Relaxed structures from a DFT study of CH3 adsorbed on bare CoSi2(111), ending in a Si-Co-Si trilayer

They can include metastable forms and reference structures, such as a clean host or a free molecule. Learned potentials proposed many of the starting structures, and made any amorphous part.

A slab (1 C, 27 Co, 3 H and 54 Si atoms), relaxed in r2SCAN+rVV10 with the first 27 atoms held:
85
Lattice="11.2586 0 0 -5.6293 9.7502 0 0 0 25" pbc="T T F"
Si 0 0 5
Si 3.753 0 5
Si 7.506 0 5
Si -1.876 3.25 5
Si 1.876 3.25 5
Si 5.629 3.25 5
Si -3.753 6.5 5
Si 0 6.5 5
Si 3.753 6.5 5
Co 0 2.167 5.766
Co 3.753 2.167 5.766
Co 7.506 2.167 5.766
Co -1.876 5.417 5.766
Co 1.876 5.417 5.766
Co 5.629 5.417 5.766
Co -3.753 8.667 5.766
Co 0 8.667 5.766
Co 3.753 8.667 5.766
Si 1.876 1.083 6.532
Si 5.629 1.083 6.532
Si 9.382 1.083 6.532
Si 0 4.333 6.532
Si 3.753 4.333 6.532
Si 7.506 4.333 6.532
Si -1.876 7.583 6.532
Si 1.876 7.583 6.532
Si 5.629 7.583 6.532
Si 0.003 2.165 8.029
Si 3.75 2.173 8.043
Si 7.518 2.173 8.043
Si -1.876 5.403 8.043
Si 1.885 5.404 8.043
Si 5.635 5.413 8.038
Si -3.76 8.665 8.043
Si 0.004 8.664 8.043
Si 3.767 8.665 8.043
Co 1.868 1.088 8.829
Co 9.4 1.087 8.831
Co 0.005 4.316 8.831
Co 5.634 1.087 8.852
Co 3.762 4.333 8.852
Co 7.507 4.332 8.852
Co -1.878 7.577 8.852
Co 1.887 7.577 8.854
Co 5.634 7.575 8.852
Si 3.745 0.004 9.556
Si 7.521 0.004 9.562
Si -1.873 3.248 9.632
Si 1.885 3.248 9.63
Si 5.635 3.254 9.646
Si 0.004 6.484 9.563
Si 3.764 6.493 9.646
Si 7.505 6.493 9.646
Si -5.624 9.743 9.63
Si 1.861 1.091 11.114
Si 9.418 1.092 11.117
Si 0.01 4.297 11.117
Si 3.765 4.328 11.144
Si 7.515 4.328 11.143
Si 5.639 7.574 11.143
Si 5.642 1.079 11.168
Si -1.867 7.573 11.168
Si 1.888 7.576 11.17
Co 3.738 0.008 11.813
Co 7.541 0.01 11.821
Co 0.009 6.463 11.821
Co 0.009 0.002 11.931
Co -1.86 3.24 11.934
Co 1.879 3.239 11.932
Co 5.639 3.244 11.952
Co -3.744 6.494 11.952
Co 3.762 6.494 11.953
Si 3.748 2.161 12.544
Si 7.524 2.162 12.549
Si -1.864 5.402 12.55
Si 1.878 5.402 12.548
Si -3.751 8.673 12.543
Si 3.766 8.672 12.547
Si 0.007 2.162 12.604
Si 5.636 5.412 12.598
Si 0.007 8.662 12.572
C 0.002 8.665 14.463
H -0.888 8.15 14.829
H 0.893 8.154 14.833
H -0.001 9.694 14.828

A slab (1 C, 27 Co, 3 H and 54 Si atoms), relaxed in r2SCAN+rVV10 with the first 27 atoms held:
85
Lattice="11.2586 0 0 -5.6293 9.7502 0 0 0 25" pbc="T T F"
Si 0 0 5
Si 3.753 0 5
Si 7.506 0 5
Si -1.876 3.25 5
Si 1.876 3.25 5
Si 5.629 3.25 5
Si -3.753 6.5 5
Si 0 6.5 5
Si 3.753 6.5 5
Co 0 2.167 5.766
Co 3.753 2.167 5.766
Co 7.506 2.167 5.766
Co -1.876 5.417 5.766
Co 1.876 5.417 5.766
Co 5.629 5.417 5.766
Co -3.753 8.667 5.766
Co 0 8.667 5.766
Co 3.753 8.667 5.766
Si 1.876 1.083 6.532
Si 5.629 1.083 6.532
Si 9.382 1.083 6.532
Si 0 4.333 6.532
Si 3.753 4.333 6.532
Si 7.506 4.333 6.532
Si -1.876 7.583 6.532
Si 1.876 7.583 6.532
Si 5.629 7.583 6.532
Si 0.003 2.203 8.041
Si 3.746 2.175 8.041
Si 7.519 2.175 8.041
Si -1.875 5.41 8.03
Si 1.882 5.41 8.03
Si 5.633 5.411 8.033
Si -3.745 8.647 8.046
Si 0.004 8.65 8.042
Si 3.751 8.646 8.047
Co 1.864 1.087 8.822
Co 5.633 1.077 8.838
Co 9.402 1.087 8.822
Co 3.757 4.334 8.84
Co 7.51 4.334 8.84
Co 5.634 7.569 8.847
Co 0.004 4.368 8.867
Co -1.856 7.558 8.876
Co 1.864 7.559 8.877
Si 7.521 -0.001 9.55
Si -1.885 9.749 9.549
Si -1.868 3.256 9.628
Si 1.877 3.256 9.628
Si 5.633 3.263 9.622
Si 3.76 6.494 9.65
Si 7.508 6.493 9.65
Si 5.633 9.74 9.62
Si 0.005 6.495 9.727
Si 1.867 1.083 11.11
Si 5.638 1.141 11.134
Si 9.409 1.082 11.111
Si 3.767 4.329 11.124
Si 7.508 4.329 11.124
Si 5.637 7.566 11.14
Si 0.008 4.351 11.164
Si -1.851 7.569 11.17
Si 1.867 7.568 11.171
Co 3.762 0.018 11.813
Co 7.511 0.018 11.815
Co -1.858 3.232 11.922
Co 1.871 3.232 11.922
Co 5.637 3.269 11.93
Co -5.623 9.747 11.918
Co -3.736 6.503 11.956
Co 3.75 6.503 11.955
Co 0.006 6.468 12.151
Si -3.748 8.684 12.538
Si 0.006 8.742 12.522
Si 3.757 8.684 12.537
Si 0.004 2.144 12.586
Si 3.754 2.175 12.551
Si 7.515 2.174 12.551
Si -1.949 5.34 12.582
Si 1.958 5.342 12.581
Si 5.633 5.43 12.613
H 0.005 6.554 13.966
C 0.005 7.693 14.097
H -0.901 7.876 14.675
H 0.91 7.875 14.677

A slab (1 C, 27 Co, 3 H and 54 Si atoms), relaxed in rev-vdW-DF2 with the first 27 atoms held:
85
Lattice="11.3464 0 0 -5.6732 9.8263 0 0 0 25.195" pbc="T T F"
Si 0 0 5.039
Si 3.782 0 5.039
Si 7.564 0 5.039
Si -1.891 3.275 5.039
Si 1.891 3.275 5.039
Si 5.673 3.275 5.039
Si -3.782 6.551 5.039
Si 0 6.551 5.039
Si 3.782 6.551 5.039
Co 0 2.184 5.811
Co 3.782 2.184 5.811
Co 7.565 2.184 5.811
Co -1.891 5.459 5.811
Co 1.891 5.459 5.811
Co 5.673 5.459 5.811
Co -3.782 8.735 5.811
Co 0 8.735 5.811
Co 3.782 8.735 5.811
Si 1.891 1.091 6.583
Si 5.673 1.091 6.583
Si 9.455 1.091 6.583
Si 0 4.367 6.583
Si 3.782 4.367 6.583
Si 7.564 4.367 6.583
Si -1.891 7.642 6.583
Si 1.891 7.642 6.583
Si 5.673 7.642 6.583
Si 0.002 2.182 8.088
Si 3.775 2.192 8.105
Si 7.577 2.192 8.105
Si -1.892 5.443 8.105
Si 1.898 5.444 8.105
Si 5.677 5.457 8.1
Si -3.793 8.736 8.105
Si 0.003 8.733 8.108
Si 3.799 8.736 8.105
Co 1.877 1.099 8.901
Co 5.677 1.101 8.922
Co 9.476 1.099 8.902
Co 0.004 4.346 8.902
Co 3.791 4.367 8.927
Co 7.564 4.367 8.927
Co -1.897 7.635 8.922
Co 1.904 7.635 8.924
Co 5.677 7.634 8.927
Si 3.773 0.005 9.634
Si 7.58 0.005 9.638
Si 0.003 6.535 9.639
Si -1.889 3.275 9.724
Si 1.899 3.275 9.722
Si 5.678 3.282 9.74
Si 3.794 6.544 9.739
Si 7.561 6.544 9.74
Si -5.669 9.819 9.722
Si 1.871 1.103 11.206
Si 9.493 1.104 11.208
Si 0.009 4.33 11.209
Si 3.793 4.363 11.24
Si 7.572 4.363 11.24
Si 5.682 7.635 11.24
Si 5.684 1.093 11.257
Si -1.887 7.633 11.257
Si 1.905 7.635 11.259
Co 3.764 0.01 11.905
Co 7.598 0.011 11.91
Co 0.007 6.517 11.912
Co 0.007 0.004 12.042
Co -1.877 3.268 12.044
Co 1.892 3.267 12.042
Co 5.681 3.272 12.063
Co -3.775 6.546 12.063
Co 3.791 6.546 12.062
Si 0.005 2.181 12.743
Si 3.777 2.176 12.683
Si 7.58 2.177 12.687
Si -1.878 5.449 12.687
Si 1.887 5.449 12.685
Si 5.678 5.456 12.743
Si -3.779 8.743 12.683
Si 0.006 8.732 12.682
Si 3.788 8.742 12.685
C 0.002 8.737 14.583
H 0.005 9.774 14.95
H -0.898 8.224 14.952
H 0.895 8.217 14.957

A slab (1 C, 27 Co, 3 H and 54 Si atoms), relaxed in vdW-DF2 with the first 27 atoms held:
85
Lattice="11.6053 0 0 -5.8027 10.0505 0 0 0 25.77" pbc="T T F"
Si 0 0 5.154
Si 3.869 0 5.154
Si 7.737 0 5.154
Si -1.934 3.35 5.154
Si 1.934 3.35 5.154
Si 5.802 3.35 5.154
Si -3.869 6.7 5.154
Si 0 6.7 5.154
Si 3.869 6.7 5.154
Co 0 2.234 5.944
Co 3.869 2.234 5.944
Co 7.737 2.234 5.944
Co -1.934 5.584 5.944
Co 1.934 5.584 5.944
Co 5.802 5.584 5.944
Co -3.869 8.934 5.944
Co 0 8.934 5.944
Co 3.869 8.934 5.944
Si 1.934 1.116 6.733
Si 5.802 1.116 6.733
Si 9.671 1.116 6.733
Si 0 4.466 6.733
Si 3.869 4.466 6.733
Si 7.737 4.466 6.733
Si -1.934 7.817 6.733
Si 1.934 7.817 6.733
Si 5.802 7.817 6.733
Si 0.005 2.232 8.258
Si 3.857 2.238 8.286
Si 7.759 2.238 8.287
Si -1.929 5.56 8.288
Si 1.939 5.561 8.288
Si 5.808 5.578 8.282
Si -3.88 8.939 8.286
Si 0.004 8.929 8.294
Si 3.889 8.938 8.287
Co 1.913 1.127 9.105
Co 5.807 1.128 9.128
Co 9.702 1.126 9.107
Co 0.006 4.435 9.108
Co 3.876 4.462 9.136
Co 7.741 4.462 9.136
Co -1.943 7.805 9.131
Co 1.952 7.805 9.133
Co 5.808 7.809 9.136
Si 3.858 0.006 9.834
Si 7.756 0.006 9.84
Si 0.004 6.68 9.845
Si -1.929 3.346 9.964
Si 1.941 3.345 9.963
Si 5.808 3.357 9.973
Si 3.885 6.687 9.973
Si 7.731 6.687 9.974
Si -5.797 10.043 9.963
Si 1.913 1.124 11.47
Si 5.817 1.114 11.539
Si 9.718 1.125 11.473
Si 0.012 4.415 11.473
Si 3.881 4.454 11.507
Si 7.748 4.454 11.506
Si -1.932 7.795 11.544
Si 1.954 7.798 11.546
Si 5.814 7.804 11.507
Co 3.849 0.004 12.146
Co 7.781 0.007 12.153
Co 0.01 6.651 12.157
Co -1.917 3.335 12.333
Co 1.937 3.334 12.332
Co 5.813 3.34 12.343
Co 3.882 6.686 12.343
Co 7.743 6.685 12.345
Co -5.791 10.048 12.331
Si 0.007 8.924 12.946
Si 3.868 2.219 12.998
Si 7.75 2.221 13.002
Si -1.922 5.569 13.005
Si 1.934 5.57 13.003
Si -3.862 8.931 12.997
Si 3.875 8.932 13
Si 0.006 2.224 13.067
Si 5.808 5.572 13.064
C 0.003 8.933 14.868
H -0.888 8.424 15.243
H 0.89 8.419 15.245
H 0.005 9.962 15.234

A slab (1 C, 27 Co, 3 H and 54 Si atoms), relaxed in RPBE with the first 27 atoms held:
85
Lattice="11.4353 0 0 -5.7177 9.9033 0 0 0 25.3925" pbc="T T F"
Si 0 0 5.079
Si 3.812 0 5.079
Si 7.624 0 5.079
Si -1.905 3.301 5.079
Si 1.905 3.301 5.079
Si 5.717 3.301 5.079
Si -3.812 6.602 5.079
Si 0 6.602 5.079
Si 3.812 6.602 5.079
Co 0 2.201 5.856
Co 3.812 2.201 5.856
Co 7.624 2.201 5.856
Co -1.906 5.502 5.856
Co 1.905 5.502 5.856
Co 5.717 5.502 5.856
Co -3.812 8.803 5.856
Co 0 8.803 5.856
Co 3.812 8.803 5.856
Si 1.905 1.1 6.635
Si 5.717 1.1 6.635
Si 9.529 1.1 6.635
Si 0 4.401 6.635
Si 3.812 4.401 6.635
Si 7.624 4.401 6.635
Si -1.906 7.702 6.635
Si 1.905 7.702 6.635
Si 5.717 7.702 6.635
Si 0.003 2.199 8.151
Si 3.806 2.208 8.168
Si 7.636 2.208 8.168
Si -1.905 5.487 8.168
Si 1.913 5.488 8.169
Si 5.722 5.499 8.163
Si -3.82 8.804 8.168
Si 0.003 8.801 8.17
Si 3.827 8.804 8.169
Co 1.894 1.107 8.97
Co 5.722 1.107 8.993
Co 9.549 1.107 8.971
Co 0.004 4.381 8.971
Co 3.821 4.401 8.993
Co 7.624 4.401 8.993
Co -1.909 7.696 8.993
Co 1.917 7.696 8.995
Co 5.722 7.695 8.993
Si 3.802 0.005 9.708
Si 7.641 0.006 9.712
Si 0.004 6.585 9.713
Si -1.903 3.299 9.79
Si 1.913 3.3 9.789
Si 5.723 3.307 9.804
Si 3.824 6.595 9.803
Si 7.621 6.595 9.804
Si -5.713 9.897 9.789
Si 1.89 1.11 11.292
Si 5.728 1.098 11.348
Si 9.564 1.11 11.294
Si 0.009 4.368 11.294
Si 3.823 4.398 11.322
Si 7.631 4.397 11.321
Si -1.899 7.695 11.348
Si 1.918 7.696 11.35
Si 5.727 7.695 11.322
Co 3.798 0.008 12
Co 7.654 0.009 12.005
Co 0.008 6.572 12.006
Co 0.008 0.004 12.127
Co -1.891 3.293 12.129
Co 1.906 3.293 12.127
Co 5.726 3.298 12.146
Co -3.805 6.597 12.146
Co 3.821 6.597 12.145
Si 3.806 2.196 12.745
Si 7.64 2.197 12.748
Si -1.894 5.49 12.749
Si 1.904 5.49 12.747
Si -3.811 8.81 12.745
Si 3.822 8.81 12.747
Si 0.006 2.198 12.808
Si 5.723 5.499 12.804
Si 0.005 8.801 12.791
C 0.001 8.809 14.712
H -0.889 8.283 15.081
H 0.902 8.306 15.085
H -0.013 9.845 15.076

A slab (27 Co and 54 Si atoms), relaxed in rev-vdW-DF2 with the first 27 atoms held:
81
Lattice="11.3464 0 0 -5.6732 9.8263 0 0 0 25.195" pbc="T T F"
Si 0 0 5.039
Si 3.782 0 5.039
Si 7.564 0 5.039
Si -1.891 3.275 5.039
Si 1.891 3.275 5.039
Si 5.673 3.275 5.039
Si -3.782 6.551 5.039
Si 0 6.551 5.039
Si 3.782 6.551 5.039
Co 0 2.184 5.811
Co 3.782 2.184 5.811
Co 7.565 2.184 5.811
Co -1.891 5.459 5.811
Co 1.891 5.459 5.811
Co 5.673 5.459 5.811
Co -3.782 8.735 5.811
Co 0 8.735 5.811
Co 3.782 8.735 5.811
Si 1.891 1.091 6.583
Si 5.673 1.091 6.583
Si 9.455 1.091 6.583
Si 0 4.367 6.583
Si 3.782 4.367 6.583
Si 7.564 4.367 6.583
Si -1.891 7.642 6.583
Si 1.891 7.642 6.583
Si 5.673 7.642 6.583
Si 0.003 2.181 8.103
Si 3.785 2.181 8.104
Si 7.567 2.181 8.104
Si -1.888 5.457 8.103
Si 1.894 5.457 8.103
Si 5.676 5.457 8.104
Si -3.779 8.733 8.103
Si 0.003 8.733 8.103
Si 3.785 8.733 8.103
Co 1.893 1.09 8.917
Co 5.677 1.09 8.917
Co 9.458 1.09 8.917
Co 0.003 4.365 8.917
Co 3.785 4.365 8.917
Co 7.567 4.365 8.917
Co -1.888 7.64 8.917
Co 1.893 7.64 8.917
Co 5.676 7.641 8.917
Si -1.888 3.273 9.726
Si 1.894 3.273 9.726
Si 5.676 3.273 9.726
Si -3.779 6.549 9.726
Si 0.002 6.549 9.726
Si 3.785 6.549 9.726
Si -5.671 9.824 9.727
Si -1.888 9.824 9.726
Si 1.894 9.824 9.726
Si 1.897 1.087 11.234
Si 5.679 1.087 11.234
Si 9.462 1.087 11.234
Si 0.006 4.363 11.234
Si 3.789 4.363 11.234
Si 7.571 4.363 11.234
Si -1.884 7.638 11.234
Si 1.898 7.638 11.234
Si 5.679 7.638 11.234
Co -1.886 3.271 12.039
Co 1.896 3.272 12.039
Co 5.678 3.271 12.039
Co -3.777 6.548 12.039
Co 0.005 6.548 12.04
Co 3.787 6.548 12.04
Co -5.668 9.823 12.04
Co -1.886 9.823 12.039
Co 1.896 9.823 12.04
Si 0.002 2.182 12.729
Si 3.784 2.182 12.729
Si 7.566 2.182 12.729
Si -1.889 5.457 12.729
Si 1.893 5.457 12.729
Si 5.676 5.457 12.729
Si -3.781 8.733 12.73
Si 0.002 8.733 12.729
Si 3.784 8.733 12.73

A slab (27 Co and 54 Si atoms), relaxed in RPBE with the first 27 atoms held:
81
Lattice="11.4353 0 0 -5.7177 9.9033 0 0 0 25.3925" pbc="T T F"
Si 0 0 5.079
Si 3.812 0 5.079
Si 7.624 0 5.079
Si -1.905 3.301 5.079
Si 1.905 3.301 5.079
Si 5.717 3.301 5.079
Si -3.812 6.602 5.079
Si 0 6.602 5.079
Si 3.812 6.602 5.079
Co 0 2.201 5.856
Co 3.812 2.201 5.856
Co 7.624 2.201 5.856
Co -1.906 5.502 5.856
Co 1.905 5.502 5.856
Co 5.717 5.502 5.856
Co -3.812 8.803 5.856
Co 0 8.803 5.856
Co 3.812 8.803 5.856
Si 1.905 1.1 6.635
Si 5.717 1.1 6.635
Si 9.529 1.1 6.635
Si 0 4.401 6.635
Si 3.812 4.401 6.635
Si 7.624 4.401 6.635
Si -1.906 7.702 6.635
Si 1.905 7.702 6.635
Si 5.717 7.702 6.635
Si 0.005 2.197 8.167
Si 3.817 2.197 8.168
Si 7.629 2.197 8.168
Si -1.901 5.499 8.167
Si 1.91 5.499 8.167
Si 5.722 5.499 8.168
Si -3.807 8.8 8.167
Si 0.005 8.8 8.167
Si 3.817 8.8 8.167
Co 1.91 1.097 8.984
Co 5.723 1.097 8.984
Co 9.534 1.097 8.984
Co 0.005 4.398 8.984
Co 3.817 4.398 8.984
Co 7.629 4.398 8.984
Co -1.901 7.699 8.984
Co 1.91 7.699 8.984
Co 5.722 7.7 8.984
Si -1.901 3.298 9.791
Si 1.911 3.298 9.791
Si 5.723 3.298 9.791
Si -3.807 6.599 9.791
Si 0.004 6.599 9.791
Si 3.816 6.599 9.791
Si -5.713 9.9 9.792
Si -1.901 9.9 9.791
Si 1.911 9.9 9.791
Si 1.916 1.094 11.317
Si 5.727 1.094 11.317
Si 9.539 1.094 11.317
Si 0.01 4.395 11.317
Si 3.822 4.395 11.317
Si 7.634 4.395 11.317
Si -1.895 7.696 11.317
Si 1.917 7.696 11.317
Si 5.727 7.696 11.317
Co -1.897 3.295 12.122
Co 1.915 3.296 12.122
Co 5.727 3.295 12.122
Co -3.803 6.597 12.122
Co 0.008 6.597 12.123
Co 3.82 6.597 12.123
Co -5.709 9.898 12.123
Co -1.897 9.898 12.122
Co 1.915 9.898 12.123
Si 0.005 2.197 12.789
Si 3.817 2.197 12.789
Si 7.629 2.197 12.789
Si -1.9 5.498 12.789
Si 1.912 5.498 12.789
Si 5.724 5.498 12.789
Si -3.807 8.799 12.79
Si 0.005 8.799 12.789
Si 3.817 8.799 12.79

The free adsorbate (1 C and 3 H atoms, net moment 1 μB), relaxed in rev-vdW-DF2:
4
pbc="F F F"
C 0 0 0
H 0.278 0.785 0.697
H 0.088 -1.042 0.292
H -0.366 0.257 -0.99

The free adsorbate (1 C and 3 H atoms, net moment 1 μB), relaxed in vdW-DF2:
4
pbc="F F F"
C 0 0 0
H 0.276 0.779 0.692
H 0.087 -1.034 0.29
H -0.363 0.255 -0.982

The free adsorbate (1 C and 3 H atoms, net moment 1 μB), relaxed in RPBE:
4
pbc="F F F"
C 0 0 0
H 0.279 0.786 0.698
H 0.088 -1.043 0.293
H -0.366 0.257 -0.991

A slab (27 Co and 54 Si atoms), relaxed in vdW-DF2 with the first 27 atoms held:
81
Lattice="11.6053 0 0 -5.8027 10.0505 0 0 0 25.77" pbc="T T F"
Si 0 0 5.154
Si 3.869 0 5.154
Si 7.737 0 5.154
Si -1.934 3.35 5.154
Si 1.934 3.35 5.154
Si 5.802 3.35 5.154
Si -3.869 6.7 5.154
Si 0 6.7 5.154
Si 3.869 6.7 5.154
Co 0 2.234 5.944
Co 3.869 2.234 5.944
Co 7.737 2.234 5.944
Co -1.934 5.584 5.944
Co 1.934 5.584 5.944
Co 5.802 5.584 5.944
Co -3.869 8.934 5.944
Co 0 8.934 5.944
Co 3.869 8.934 5.944
Si 1.934 1.116 6.733
Si 5.802 1.116 6.733
Si 9.671 1.116 6.733
Si 0 4.466 6.733
Si 3.869 4.466 6.733
Si 7.737 4.466 6.733
Si -1.934 7.817 6.733
Si 1.934 7.817 6.733
Si 5.802 7.817 6.733
Si 0.001 2.231 8.282
Si 3.87 2.229 8.281
Si 7.741 2.228 8.281
Si -1.928 5.583 8.281
Si 1.94 5.579 8.281
Si 5.81 5.579 8.28
Si -3.864 8.934 8.281
Si 0.006 8.931 8.281
Si 3.874 8.929 8.281
Co 1.934 1.116 9.125
Co 5.804 1.114 9.125
Co 9.674 1.111 9.126
Co 0.005 4.465 9.126
Co 3.875 4.463 9.124
Co 7.744 4.462 9.124
Co -1.93 7.817 9.125
Co 1.939 7.813 9.126
Co 5.809 7.812 9.124
Si 3.869 -0.001 9.968
Si -1.928 3.344 9.968
Si 1.94 3.35 9.968
Si 5.81 3.346 9.967
Si -3.862 6.696 9.967
Si 0.003 6.699 9.969
Si 3.874 6.697 9.968
Si -5.8 10.044 9.968
Si 1.934 10.046 9.969
Si 1.94 1.112 11.5
Si 5.812 1.108 11.501
Si 9.681 1.109 11.501
Si 0.01 4.46 11.501
Si 3.88 4.458 11.5
Si 7.749 4.46 11.5
Si -1.922 7.813 11.502
Si 1.948 7.808 11.502
Si 5.816 7.809 11.5
Co -1.925 3.343 12.325
Co 1.943 3.346 12.324
Co 5.813 3.344 12.323
Co -3.858 6.693 12.323
Co 0.01 6.694 12.324
Co 3.881 6.692 12.323
Co -5.795 10.043 12.324
Co -1.929 10.047 12.324
Co 1.943 10.043 12.324
Si 0.006 2.229 13.05
Si 3.875 2.233 13.053
Si 7.74 2.23 13.054
Si -1.93 5.58 13.053
Si 1.941 5.583 13.053
Si 5.809 5.579 13.051
Si -3.865 8.927 13.053
Si 0.001 8.932 13.055
Si 3.871 8.927 13.053
